Relaxed structures: amorphous Ge30Si16S27Se27

A learned potential made each cell by melting and quenching, and DFT then relaxed it at 0 K.

A cell of the glass, with its volume free (30 Ge, 27 S, 27 Se and 16 Si atoms), relaxed in r2SCAN+rVV10:
100
Lattice="13.815 0 0 0 13.815 0 0 0 13.815" pbc="T T T"
Ge 3.985 0.158 0.126
Si 0.939 1.467 0.172
Si 1.021 8.051 0.197
S 0.483 13.144 0.266
S 1.046 5.905 0.351
Se 11.191 11.648 0.384
S 3.622 11.832 0.843
S 3.018 8.396 0.891
S 9.006 4.676 1.051
Se 13.203 2.765 1.191
Se 4.643 5.096 1.178
S 2.737 1.566 1.335
Si 2.778 6.353 1.501
Si 11.915 7.496 1.642
S 13.467 8.957 1.597
Se 7.166 1.71 1.672
Ge 9.361 0.722 2.297
Se 7.07 11.151 2.298
S 10.136 8.325 2.472
Si 4.755 11.728 2.615
S 12.283 5.962 3.074
Si 4.292 5.022 3.418
S 10.234 2.431 3.464
S 3.986 9.975 3.525
S 2.452 6.086 3.585
S 4.592 13.56 3.608
Ge 8.291 12.797 3.763
Si 10.719 7.01 4.081
S 4.217 3.054 4.258
S 12.326 13.396 4.335
S 5.849 5.849 4.599
Si 11.532 1.493 4.882
S 9.216 5.746 4.864
Se 9.571 11.194 4.996
Ge 6.268 13.448 5.121
Se 13.07 3.063 5.332
Ge 1.291 1.672 5.553
Si 4.121 10.475 5.59
Si 5.297 4.143 5.778
Si 11.086 12.632 5.939
Se 11.317 8.101 5.995
Se 2.345 11.82 5.966
Se 6.167 11.259 6.203
S 4.082 8.497 6.348
Se 7.225 3.137 6.426
Se 10.219 0.797 6.682
Si 9.684 6.659 6.754
Se 0.07 5.956 7.126
Ge 6.279 1.054 7.163
S 3.987 4.769 7.318
Ge 2.453 3.063 7.36
Se 12.09 11.427 7.567
Se 0.621 0.249 7.729
Se 7.989 7.889 7.726
Ge 2.764 12.959 8.034
Ge 4.003 1.29 8.122
Se 10.003 5.129 8.358
Si 3.631 8.936 8.375
Ge 7.567 12.948 8.367
Ge 0.741 4.262 8.722
Se 1.364 9.229 8.692
Ge 9.916 9.483 8.905
Si 0.268 7.231 8.981
Ge 7.667 5.737 9.055
Se 12.57 3.041 9.169
S 4.793 7.56 9.437
Ge 3.988 11.164 9.361
Ge 11.637 13.02 9.492
Se 12 7.952 9.799
Ge 13.565 0.973 9.938
S 5.804 12.45 9.863
Se 8.532 0.935 10.086
Ge 9.314 12.255 10.328
S 1.103 5.837 10.362
Ge 4.482 1.695 10.527
S 13.024 11.76 11.05
Se 9.219 9.157 11.264
Ge 8.061 7.055 11.394
Ge 6.685 1.413 11.555
Ge 1.517 2.116 11.576
Se 3.597 3.601 11.587
Ge 3.878 7.686 11.609
Ge 6.339 10.117 11.634
Se 3.762 10.353 11.642
Se 3.041 0.023 11.664
Se 10.405 3.996 11.795
Ge 12.3 9.302 11.992
S 0.803 8.789 12.095
S 11.668 0.935 12.297
S 7.05 3.507 12.302
Ge 12.835 3.267 12.582
Se 6.227 7.818 12.86
Ge 9.305 12.373 12.862
Si 12.599 12.85 12.861
Ge 9.652 5.945 13.086
Si 8.852 3.139 13.391
S 11.732 6.833 13.437
Ge 9.728 0.871 13.649
Ge 7.089 11.66 13.637
Ge 6.431 0.232 13.72

A cell of the glass, with its volume free (30 Ge, 27 S, 27 Se and 16 Si atoms), relaxed in r2SCAN+rVV10:
100
Lattice="13.98 0 0 0 13.98 0 0 0 13.98" pbc="T T T"
Ge 8.003 12.66 0.17
S 11.359 3.671 0.3
S 2.618 7.465 0.595
Si 9.671 2.558 0.902
Si 5.686 10.922 0.951
S 0.779 13.593 1.419
S 12.516 7.823 1.48
S 7.706 10.739 1.592
S 11.887 11.384 1.839
Se 7.844 3.529 1.892
S 9.044 7.478 2.123
S 10.372 1.267 2.476
Ge 8.832 12.73 2.598
Si 12.663 9.56 2.706
Se 4.188 10.729 2.668
Si 13.657 12.256 2.67
Se 5.529 7.231 2.919
Si 10.976 7.323 2.88
Si 0.843 0.766 3.246
Se 0.402 3.01 3.228
S 4.143 4.076 3.216
Se 0.738 10.31 3.245
Se 6.915 0.179 3.481
Ge 8.478 1.94 3.538
Se 10.99 5.193 3.737
Ge 8.375 5.847 3.73
S 1.831 6.555 3.989
Si 5.35 9.254 4.02
Si 3.874 6.016 4.089
Se 2.924 0.734 4.169
S 13.35 13.599 4.306
Ge 2.501 3.072 4.405
S 11.527 8.792 4.368
S 7.285 9.968 4.63
Se 8.961 2.718 5.704
S 5.09 12.478 5.738
Ge 12.434 5.571 5.795
Se 8.395 7.041 6.074
Ge 6.668 0.132 6.229
Ge 6.821 4.956 6.231
Ge 1.12 7.233 6.156
Ge 4.355 8.722 6.174
Ge 10.145 11.179 6.239
Ge 10.762 1.09 6.302
Ge 4.717 6.313 6.279
Si 6.523 11.079 6.307
S 2.237 9.256 6.412
Se 12.496 3.031 6.73
Ge 2.59 3.385 6.918
S 4.807 2.725 6.963
S 8.15 12.219 7.105
Ge 10.547 6.704 7.205
S 13.59 11.799 7.301
Se 2.787 5.765 7.614
Ge 10.067 9.08 7.87
Se 5.671 9.732 7.909
Se 2.656 12.965 7.884
Ge 11.59 11.819 8.283
Ge 7.387 5.018 8.645
Se 9.733 1.182 8.741
Ge 1.187 2.069 8.691
Ge 11.293 3.142 8.814
Si 1.04 11.785 8.87
S 5.978 0.108 9.013
Si 5.161 2.05 8.977
Ge 9.849 5.145 8.984
S 0.634 4.285 9.563
S 1.588 9.816 9.559
Se 11.486 9.877 9.743
Ge 8.572 8.867 9.833
Ge 11.433 13.711 9.95
Se 6.754 7.017 10.027
Ge 3.938 13.206 9.988
Se 3.249 1.795 10.219
Se 6.544 3.396 10.195
Se 7.722 11.062 10.505
Ge 12.27 1.936 10.793
Ge 12.942 7.693 10.824
S 0.376 12.535 10.787
Ge 9.65 5.229 11.409
S 3.177 7.635 11.392
Si 0.976 10.565 11.456
Si 0.999 4.023 11.607
Ge 9.168 8.126 12.115
Se 10.839 12.963 12.102
Se 0.212 1.989 12.242
Ge 10.57 3.088 12.227
S 11.075 6.862 12.257
Si 9.072 11.491 12.285
Ge 7.46 6.236 12.368
S 2.966 4.332 12.458
Se 13.514 9.3 12.605
Se 0.044 5.828 12.681
Si 2.287 6.328 12.82
Se 2.649 10.964 12.981
S 8.87 1.832 13.059
Si 3.467 8.839 13.142
S 9.949 9.845 13.299
Se 5.696 9.11 13.499
Se 5.583 12.94 13.913

A cell of the glass, with its volume free (30 Ge, 27 S, 27 Se and 16 Si atoms), relaxed in r2SCAN+rVV10:
100
Lattice="13.7781 0 0 0 13.7781 0 0 0 13.7781" pbc="T T T"
Si 3.656 11.243 0.235
Ge 2.855 3.752 0.348
Ge 10.368 5.679 0.395
Ge 9.368 8.004 0.549
Se 1.412 11.003 0.509
Se 9.028 1.126 0.609
S 4.385 13.223 0.622
Si 1.387 8.766 0.954
S 13.086 8.359 1.194
Si 8.698 12.727 1.24
Si 6.042 11.98 1.273
Se 4.116 5.364 1.683
S 4.882 10.221 1.667
Se 10.671 11.831 1.821
Ge 12.583 3.704 2.139
Ge 12.202 1.13 2.238
Ge 1.858 2.66 2.378
Se 0.83 0.548 2.533
Se 8.878 8.948 2.572
Se 10.672 5.074 2.688
S 7.243 12.756 2.82
S 2.083 8.218 2.88
Si 0.006 8.59 3.243
S 3.819 2.111 3.354
S 6.709 3.887 3.54
Si 4.604 4.06 3.502
Se 0.637 4.361 3.526
Ge 8.017 6.696 3.556
S 5.911 7.67 4.142
Se 13.506 10.684 4.077
Se 9.472 1.481 4.286
Se 12.703 7.306 4.738
Ge 11.025 13.473 4.894
S 3.777 4.904 5.292
Ge 9.918 3.598 5.442
S 6.495 0.148 5.598
Se 12.707 1.393 5.71
Ge 7.401 3.584 5.695
Si 5.057 6.56 5.704
Si 12.548 9.38 5.704
Ge 0.962 13.656 5.867
S 10.544 10.011 5.952
Ge 8.487 7.194 6.086
S 7.386 10.84 6.09
S 3.883 11.823 6.409
Se 1.887 1.982 6.731
Si 5.945 12.256 6.757
Se 6.769 5.627 7.031
Se 3.632 7.79 6.952
Ge 6.233 1.856 7.062
Se 10.151 13.309 7.38
Se 10.529 6.839 7.507
Ge 7.465 9.021 7.475
S 13.699 9.203 7.48
S 13.318 4.485 7.673
Ge 3.915 1.459 7.772
Se 9.938 3.027 7.953
Ge 10.609 11.061 8.002
Ge 12.161 0.983 8.162
Si 11.256 4.832 8.27
Ge 5.07 9.184 8.334
Ge 3.097 11.042 8.477
Se 0.294 12.771 8.502
Si 12.906 10.808 8.67
Ge 7.769 0.794 8.824
S 6.249 12.647 8.895
Ge 9.182 9.445 9.273
Ge 4.016 13.301 9.36
Se 3.819 3.12 9.575
Si 13.631 4.465 9.773
Ge 6.279 3.71 9.915
S 4.92 7.712 10.239
S 11.675 5.088 10.386
Se 1.466 5.892 10.457
S 8.068 6.546 10.715
S 7.483 10.128 10.741
Se 0.377 2.44 10.767
Ge 11.014 8.283 10.819
Se 12.938 9.997 10.788
Ge 2.828 8.976 10.964
Se 6.894 1.523 11.065
Si 6.788 8.228 11.222
Ge 4.412 1.312 11.256
S 10.477 2.273 11.39
S 10.332 12.558 11.778
Se 4.258 10.79 11.88
S 5.314 4.737 12
Si 12.402 2.679 12.226
Si 7.129 5.776 12.502
Si 10.485 0.612 12.727
Ge 1.283 5.362 12.816
S 10.11 9.434 12.815
Se 2.577 7.521 13.226
S 6.613 7.714 13.337
Ge 11.663 11.283 13.333
Ge 5.028 2.698 13.409
S 12.553 0.868 13.466
S 7.515 11.73 13.544
Ge 12.688 4.682 13.6
Se 8.356 4.38 13.722

A cell of the glass, with its volume free (30 Ge, 27 S, 27 Se and 16 Si atoms), relaxed in r2SCAN+rVV10:
100
Lattice="13.676 0 0 0 13.676 0 0 0 13.676" pbc="T T T"
S 0.18 6.058 0.248
Se 5.61 3.873 0.283
S 5.832 0.184 0.441
Ge 11.337 12.814 0.719
Se 9.176 1.76 0.857
Si 4.13 8.657 0.924
Se 8.227 8.146 1.063
Ge 12.262 9.199 1.091
S 5.419 10.341 1.353
Se 2.837 12.652 1.369
Si 1.171 0.507 1.64
S 2.11 9.029 1.599
S 4.774 6.902 1.956
Se 10.343 10.759 2.022
Si 13.091 5.514 2.121
S 12.42 3.451 2.233
Si 6.803 7.306 2.562
S 2.152 2.123 2.695
Se 11.366 6.918 2.652
Se 13.045 13.343 2.697
Ge 2.145 10.935 2.864
S 7.572 5.37 3.072
Si 0.5 3.266 3.414
S 1.057 5.323 3.531
Si 5.668 10.36 3.498
S 6.684 2.138 3.737
Se 6.934 12.274 3.76
Ge 5.602 4.194 3.882
S 9.939 0.731 3.983
Si 11.237 10.82 4.119
Ge 13.667 10.88 4.136
S 3.738 10.384 4.441
Se 6.793 8.602 4.46
Se 0.449 8.421 4.687
Si 8.387 1.867 4.929
Ge 11.934 7.178 5.111
S 13.577 2.437 5.286
S 9.446 3.698 5.399
Ge 10.461 12.672 5.434
Ge 8.309 5.837 5.474
Se 2.399 13.421 5.477
Se 10.561 9.218 5.55
Si 8.095 12.432 5.829
S 3.404 3.096 5.894
S 3.513 7.064 5.868
Si 1.743 1.817 6.228
Ge 0.482 12.102 6.195
Se 6.244 4.687 6.513
S 7.732 0.727 6.675
Ge 1.858 5.312 6.73
Ge 4.846 12.379 6.746
Ge 1.353 7.937 6.914
Ge 11.041 2.634 7.094
Ge 12.211 13.525 7.096
Se 7.244 10.904 7.311
Si 4.829 6.313 7.393
Ge 1.56 10.349 7.593
Se 12.295 4.65 7.858
S 3.768 10.592 8.013
Se 9.214 6.684 8.143
Ge 3.853 2.823 8.305
Se 1.463 1.968 8.441
S 5.927 7.83 8.393
Se 3.294 5.381 8.84
Se 9.398 2.986 9.034
Si 10.477 5.038 9.108
Se 5.088 13.588 9.068
Ge 12.229 12.141 9.194
Ge 7.126 12.141 9.534
Si 7.405 6.789 9.609
Ge 0.569 10.803 9.773
Ge 3.937 11.659 10.149
S 10.476 10.811 10.195
Se 6.563 4.82 10.341
Se 13.209 8.72 10.409
Ge 9.432 12.983 10.738
Se 12.274 0.236 10.823
Se 5.898 10.625 10.939
Ge 11.124 2.87 11.051
Se 1.004 4.108 11.123
S 8.185 8.047 11.09
Ge 1.116 0.491 11.251
Se 10.857 5.602 11.259
S 7.294 1.547 11.589
S 3.752 1.853 11.701
Ge 1.911 11.687 11.669
Si 11.747 9.883 11.762
Se 3.727 8.257 12.424
Ge 9.002 3.072 12.473
Ge 12.822 4.327 12.651
Ge 7.366 5.002 12.691
Ge 1.437 9.287 12.782
S 8.684 12.191 12.841
Si 5.482 1.907 12.867
Ge 6.773 7.459 12.871
S 10.851 8.499 13.026
S 12.767 11.265 13.034
Ge 2.341 3.357 13.063
Si 7.817 0.361 13.391
S 0.596 1.394 13.469

A cell of the glass, with its volume free (30 Ge, 27 S, 27 Se and 16 Si atoms), relaxed in r2SCAN+rVV10:
100
Lattice="13.8176 0 0 0 13.8176 0 0 0 13.8176" pbc="T T T"
Se 3.069 7.419 0.308
Si 1.161 6.232 0.42
Se 0.537 0.945 0.586
Se 1.58 4.048 0.795
Ge 12.584 9.056 0.794
Ge 3.953 4.141 0.902
Se 9.218 11.855 1.046
Se 10.322 8.226 1.137
Se 4.301 1.815 1.292
Ge 1.018 12.521 1.44
S 9.685 3.35 1.467
Ge 7.625 2.152 1.668
Si 7.158 11.116 1.713
Se 6.102 6.991 1.882
Ge 12.529 11.515 1.954
Ge 11.469 5.891 2.078
Se 13.788 7.221 2.124
Se 5.835 12.893 2.252
S 11.122 0.304 2.726
S 4.098 9.689 2.8
Ge 4.932 5.157 2.875
Si 10.775 2.417 2.992
Se 12.768 3.497 3.089
S 7.566 9.776 3.303
Ge 2.529 13.206 3.331
Si 5.804 8.589 3.427
Ge 6.813 3.728 3.547
Ge 3.62 1.635 3.608
Se 2.896 5.583 4.133
S 12.694 10.753 4.21
Se 8.483 5.274 4.275
Ge 3.723 11.319 4.371
Ge 6.53 13.362 4.514
Si 10.282 0.211 4.687
S 0.782 13.803 4.68
Ge 2.014 3.247 4.833
Ge 5.749 1.887 4.893
S 9.706 2.254 4.855
Se 8.677 12.485 5.057
Ge 12.058 7.596 5.418
S 5.743 7.87 5.433
S 2.182 9.979 5.366
Ge 13.235 3.088 5.531
Se 9.519 8.354 5.537
Si 13.358 12.284 5.509
S 5.332 11.914 5.802
Ge 3.425 7.267 6.016
Ge 7.815 6.52 6.249
Se 11.658 13.531 6.418
Se 12.412 5.281 6.555
Se 2.656 2.79 7.149
Ge 4.988 2.363 7.199
S 12.218 8.828 7.423
Si 1.82 10.442 7.4
S 0.208 11.786 7.531
Si 10.158 9.052 7.619
Se 5.983 4.57 7.802
S 9.078 3.047 8.048
Ge 3.854 5.84 8.176
S 1.521 8.515 8.367
S 9.776 11.027 8.36
S 7.573 13.613 8.442
S 3.486 11.073 8.565
S 5.046 7.825 8.679
Ge 12.762 6.163 8.903
S 12.358 2.042 8.968
S 9.032 7.961 9.124
Ge 6.132 1.386 9.198
Si 3.428 9.044 9.229
Si 10.646 3.125 9.506
Ge 7.469 3.503 9.62
Si 8.723 9.933 9.845
S 10.888 5.185 9.993
S 6.661 10.509 9.979
Si 6.902 12.632 10.19
Ge 0.381 4.663 10.357
Ge 2.788 5.297 10.437
Se 1.408 0.726 10.697
Se 4.954 13.713 10.662
Ge 13.433 2.324 11.027
Se 3.966 3.308 11.105
S 9.84 2.259 11.318
S 3.281 9.069 11.349
Ge 8.749 4.301 11.819
S 9.591 9.942 11.808
S 8.27 13.081 11.775
Si 3.677 7.05 11.917
Se 5.909 6.443 12.049
Se 12.76 8.375 12.15
Se 12.206 12.908 12.196
Ge 13.583 6.074 12.351
Si 0.586 13.427 12.5
Ge 10.428 7.182 12.636
Si 5.216 4.347 12.69
Si 8.298 11.279 12.876
Ge 11.877 1.454 13.02
Se 6.94 2.886 13.061
S 1.807 11.828 13.206
Se 11.754 4.992 13.502
Se 6.312 10.351 13.552

A cell of the glass, with its volume free (30 Ge, 27 S, 27 Se and 16 Si atoms), relaxed in r2SCAN+rVV10:
100
Lattice="13.6839 0 0 0 13.6839 0 0 0 13.6839" pbc="T T T"
Se 10.734 1.538 0.067
Ge 4.761 4.515 0.114
Ge 6.88 3.058 0.173
Si 6.708 7.632 0.315
Se 12.766 12.289 0.428
S 7.935 6.143 1.224
Ge 11.447 5.406 1.46
S 5.482 8.837 1.565
S 2.32 11.099 1.729
Se 13.428 8.674 1.801
Se 9.937 8.905 1.939
Si 0.138 10.924 1.907
Ge 0.944 2.418 1.981
Ge 10.633 3.021 1.997
Se 0.321 4.888 2.006
Ge 9.248 12.581 2.052
Ge 8.181 2.733 2.356
Se 4.696 5.035 2.512
Ge 11.74 13.092 2.479
Se 5.378 13.141 2.857
Si 6.843 5.77 3.009
Ge 7.579 0.41 3.077
Ge 12.442 1.737 3.087
S 2.776 7.838 3.229
Ge 8.696 10.487 3.17
Ge 6.506 9.335 3.504
S 12.892 11.586 3.731
Si 0.761 8.04 3.758
Se 2.531 2.317 4.024
S 7.848 4.23 4.045
Ge 1.709 13.537 3.982
Ge 0.166 5.752 4.271
S 7.114 7.358 4.439
Ge 4.016 6.631 4.822
Ge 4.064 12.829 4.859
S 9.835 10.558 5.123
S 8.404 0.267 5.176
S 11.962 4.835 5.151
Ge 4.99 10.497 5.177
Ge 12.882 2.745 5.303
S 0.484 9.437 5.383
Ge 2.042 5.385 5.83
Se 5.211 2.502 6.065
Si 8.591 11.998 6.067
Ge 1.536 3.025 6.155
S 1.137 13.325 6.321
Se 4.022 8.659 6.615
Se 6.713 10.927 6.863
Ge 4.703 0.288 7.048
Se 11.501 1.752 6.995
S 9.38 7.09 6.966
Si 1.72 8.719 6.972
Se 8.689 3.408 7.439
Ge 12.948 13.534 7.593
Si 6.42 3.432 7.726
Se 1.199 6.661 7.7
Ge 2.454 1.291 7.78
Ge 11.685 11.313 7.842
S 6.168 5.557 7.865
Si 8.315 5.581 8.044
Se 9.589 12.671 7.979
Ge 6.853 0.062 8.425
Ge 11.559 3.958 8.509
S 1.028 10.051 8.502
Si 9.952 7.649 8.949
S 0.165 4.108 8.995
S 0.686 0.651 9.403
S 12.004 7.928 9.42
S 3.457 11.897 9.514
S 9.216 9.54 9.562
Se 6.158 2.294 9.711
Ge 3.68 2.266 10.021
S 9.016 6.048 9.998
Si 2.485 10.084 10.099
Se 3.541 4.651 10.239
Si 13.636 2.532 10.326
S 3.651 8.396 10.344
Se 12.041 11.618 10.288
Se 6.944 12.213 10.327
Se 11.296 2.215 10.444
Si 11.141 9.592 10.515
Si 4.854 12.348 11.081
Ge 4.202 0.76 12.005
Se 8.293 3.792 12.035
Se 1.249 10.38 12.062
Ge 2.487 4.634 12.337
Se 0.875 2.784 12.392
Si 10.487 3.348 12.448
Se 7.831 8.683 12.367
Se 5.352 6.491 12.514
S 11.296 9.075 12.588
S 1.439 6.509 12.66
Ge 3.149 8.17 12.711
S 11.618 5.061 12.817
S 4.71 11.115 12.851
S 2.367 0.052 13.156
Se 6.163 0.852 13.442
Si 2.702 11.658 13.363
Se 8.906 11.944 13.471
Si 9.502 9.739 13.556
